Relaxed structures from a DFT study of the gas-phase ligand exchange MoOF4 + SiH2Cl2 → MoOClF3 + SiH2ClF

They can include metastable forms and fragments. Learned potentials proposed many of the starting structures.

The products' complex (2 Cl, 4 F, 2 H, 1 Mo, 1 O and 1 Si atoms, singlet), relaxed in ωB97X-D3(BJ):
11
pbc="F F F"
Mo -0.285 -1.017 1.327
F -1.567 -0.414 0.121
F 0.18 -2.203 -0.006
F 0.97 0.364 -0.365
F 1.426 -1.199 1.954
O -1.159 -1.93 2.356
Cl -0.398 1.023 2.317
Si 0.227 1.117 -1.603
H -0.712 2.087 -1.026
H -0.366 0.078 -2.456
Cl 1.684 2.094 -2.621
